Relaxed surfaces of BaNb2O6 (C2221)

Miller indices refer to the conventional cell with roughly a = 7.9 Å, b = 12.2 Å, c = 10.3 Å. A slab's termination, or an adsorbate's site, needn't be the most stable one. Unless it was free, the lattice is the bulk crystal's, which may come from another functional.

A (100) slab (12 Ba, 24 Nb and 72 O atoms), relaxed in r2SCAN with the first 48 atoms held:
108
Lattice="10.3398 0 0 0 12.2795 0 0 0 27.5317" pbc="T T F"
O 5.533 1.475 11.813
O 9.977 1.475 11.808
Ba 2.585 1.601 11.811
O 1.185 4.189 11.794
O 3.985 4.189 11.827
Ba 7.755 5.237 11.811
Ba 2.585 7.042 11.811
O 6.355 8.091 11.827
O 9.155 8.091 11.794
Ba 7.755 10.678 11.811
O 0.363 10.805 11.808
O 4.807 10.805 11.813
O 0 6.14 13.305
O 5.17 6.14 13.359
O 7.755 0.995 13.49
O 6.285 3.641 13.524
O 9.217 3.672 13.529
O 1.123 8.608 13.529
O 4.055 8.639 13.524
O 2.585 11.284 13.49
Nb 5.917 1.698 13.597
Nb 4.372 4.382 13.624
Nb 5.968 7.898 13.624
Nb 4.423 10.582 13.597
Nb 9.542 1.758 13.908
Nb 0.747 4.442 13.935
Nb 9.593 7.838 13.935
Nb 0.798 10.522 13.908
O 1.115 2.499 14.007
O 4.047 2.468 14.003
O 2.585 5.144 14.042
O 7.755 7.135 14.042
O 6.293 9.812 14.003
O 9.225 9.781 14.007
O 0 0 14.173
O 5.17 0 14.227
Ba 2.585 0.902 15.721
O 6.355 1.951 15.738
O 9.155 1.951 15.704
Ba 7.755 4.539 15.721
O 0.363 4.665 15.719
O 4.807 4.665 15.723
O 5.533 7.615 15.723
O 9.977 7.615 15.719
Ba 2.585 7.741 15.721
O 1.185 10.329 15.704
O 3.985 10.329 15.738
Ba 7.755 11.377 15.721
O 4.586 4.375 7.738
O 5.754 7.904 7.738
Ba 3.256 0.992 7.861
O 5.999 1.492 7.858
O 4.34 10.788 7.858
Ba 7.084 11.288 7.861
O 0 0 9.193
O 1.118 2.456 9.461
Nb 4.478 4.426 9.458
O 2.499 4.948 9.482
O 7.841 7.331 9.482
Nb 5.862 7.854 9.458
O 9.222 9.824 9.461
Nb 5.983 1.772 9.668
O 4.049 2.43 9.666
O 6.291 9.85 9.666
Nb 4.357 10.507 9.668
O 5.17 0 9.772
O 7.85 0.983 9.885
O 9.267 3.538 9.948
O 1.073 8.741 9.948
O 2.49 11.297 9.885
Nb 9.649 1.661 10.046
O 6.29 3.634 9.994
Nb 0.824 4.355 10.04
O 0 6.14 9.975
Nb 9.516 7.924 10.04
O 4.05 8.645 9.994
Nb 0.691 10.618 10.046
O 5.17 6.14 10.078
O 0 0 17.159
O 2.632 4.975 17.432
O 7.708 7.305 17.432
Nb 6.008 1.797 17.5
O 1.131 2.388 17.474
Nb 4.436 4.491 17.476
Nb 5.904 7.788 17.476
O 9.209 9.892 17.474
Nb 4.332 10.482 17.5
O 5.17 0 17.688
O 4.079 2.523 17.798
O 6.261 9.757 17.798
Nb 9.611 1.709 17.854
O 9.273 3.618 17.918
O 1.067 8.661 17.918
Nb 0.729 10.57 17.854
O 7.667 0.991 18.05
O 6.289 3.62 17.951
Nb 0.761 4.39 18.017
Nb 9.578 7.89 18.017
O 4.05 8.66 17.951
O 2.673 11.289 18.05
O 0 6.14 18.2
O 5.17 6.14 18.196
O 9.928 1.34 19.585
Ba 2.115 1.459 19.628
O 1.322 3.947 19.646
O 9.018 8.333 19.646
Ba 8.225 10.821 19.628
O 0.412 10.939 19.585

A (023) slab (16 Ba, 32 Nb and 96 O atoms), relaxed in r2SCAN with the first 58 atoms held:
144
Lattice="7.8211 0 0 -3.9106 21.123 0 0 0 27.8218" pbc="T T F"
O 3.927 9.006 11.923
O 3.913 12.13 11.944
O 3.908 1.464 12.003
Ba 3.911 5.832 12.099
Nb 2.124 1.846 12.228
Nb 6.008 1.923 12.244
O 3.894 18.842 12.33
O 1.494 0 12.408
O 6.273 0 12.408
Ba 0 5.223 12.441
Nb 1.787 9 12.428
Nb 5.724 9.027 12.354
Nb -2.124 12.123 12.388
Ba 3.911 15.9 12.376
O -0.017 2.281 12.487
Nb 1.813 12.096 12.462
Nb 2.097 19.2 12.573
Nb -1.787 19.277 12.588
Ba 0 15.291 12.718
O -0.002 19.659 12.813
O 0.002 8.993 12.872
O 0.017 12.117 12.894
O -1.714 17.403 13.218
O 1.718 17.372 13.227
O -2.231 13.636 13.647
O 2.231 13.636 13.647
O 2.192 10.586 13.682
O 5.624 10.609 13.66
O 2.416 7.885 13.911
O 5.459 7.885 13.911
O 2.192 5.183 14.14
O 2.231 2.133 14.175
O 5.59 2.133 14.175
O 5.624 5.16 14.162
O -2.192 19.521 14.595
O 2.197 19.49 14.603
O 0.017 3.652 14.928
O 0.002 6.776 14.95
O 3.908 17.233 15.008
Ba 0 0.478 15.104
Nb 2.124 17.615 15.234
Nb -1.813 17.693 15.249
O -0.017 13.488 15.335
Nb 5.697 3.646 15.434
Nb 1.813 3.673 15.36
Nb 1.787 6.77 15.393
Ba 0 10.546 15.381
O -1.548 15.769 15.414
O 1.494 15.769 15.414
Ba 0 20.992 15.446
Nb 5.724 6.742 15.467
O -0.017 18.05 15.492
Nb -1.813 13.846 15.578
Nb 2.124 13.923 15.593
Ba 3.911 9.937 15.723
O 3.908 14.305 15.819
O 3.913 3.639 15.878
O 3.927 6.763 15.899
O 2.075 15.978 8.029
O -2.056 15.798 8.181
O 2.117 19.231 8.308
O -2.21 12.579 8.41
O 5.74 8.737 8.544
O 2.231 12.748 8.498
O 2.012 8.759 8.566
O 2.038 5.145 8.916
O 5.697 5.161 8.86
O -0.121 17.824 8.887
O 3.884 2.997 9.017
O -0.02 6.888 9.138
Ba 0.056 11.416 9.141
O 0.014 14.223 9.074
Nb 1.858 17.549 9.081
O -0.042 3.319 9.152
Nb 1.875 14.406 9.25
Nb 5.885 7.162 9.335
Nb -2.102 14.163 9.291
Nb 1.918 7.169 9.35
Ba 3.873 10.756 9.369
Nb -1.91 17.213 9.41
O 4.094 17.754 9.377
Nb 2.091 3.383 9.517
Nb 5.931 3.426 9.498
O 3.879 6.957 9.633
Ba 0.158 20.64 9.657
O 3.956 14.416 9.844
Ba 3.89 20.412 9.928
O 1.783 1.532 10.186
O 5.973 1.537 10.222
O 1.814 16.126 10.546
O -1.725 19.06 10.661
O -1.742 16.024 10.781
O 1.669 18.904 10.764
O -1.516 13.275 10.999
O 1.598 13.321 11.048
O -1.704 10.508 11.14
O 6.113 7.367 11.244
O 1.702 10.475 11.157
O 1.687 7.354 11.26
O 2.194 3.774 11.385
O 5.754 3.833 11.356
O 2.19 11.995 16.443
O -2.07 11.937 16.459
O 1.692 8.414 16.564
O 6.117 8.405 16.575
O 1.695 5.298 16.662
O 6.114 5.259 16.683
O 6.259 2.422 16.772
O 1.601 2.52 16.832
O 2.196 17.982 17.071
O -2.166 20.899 17.056
O -2.18 17.848 17.161
O 2.126 20.765 17.257
O -1.856 14.23 17.602
O 1.79 14.244 17.635
Ba 0.089 16.502 17.907
O 3.881 1.333 18.003
O 3.887 8.806 18.192
Ba 3.832 16.268 18.162
Nb -1.893 12.348 18.317
Nb 2.085 12.384 18.31
Ba 3.868 5.009 18.442
O -0.158 19.158 18.413
Nb -1.963 19.693 18.406
Nb 5.705 1.379 18.511
Nb 1.924 8.603 18.475
Nb 5.892 8.602 18.482
Nb 1.886 1.624 18.614
Ba -0.119 4.405 18.715
O -0.019 8.882 18.684
O -0.041 12.452 18.668
Nb 2.102 19.372 18.741
O 0.025 1.588 18.761
O 3.878 12.769 18.807
O 2.042 10.624 18.913
O 5.7 10.606 18.948
O 4.052 19.08 18.929
O 5.593 3.042 19.326
O 2.02 7.026 19.274
O 5.762 7.007 19.253
O 2.17 3.215 19.445
O 1.813 17.707 19.537
O -1.824 21.078 19.665
O 1.826 20.959 19.767
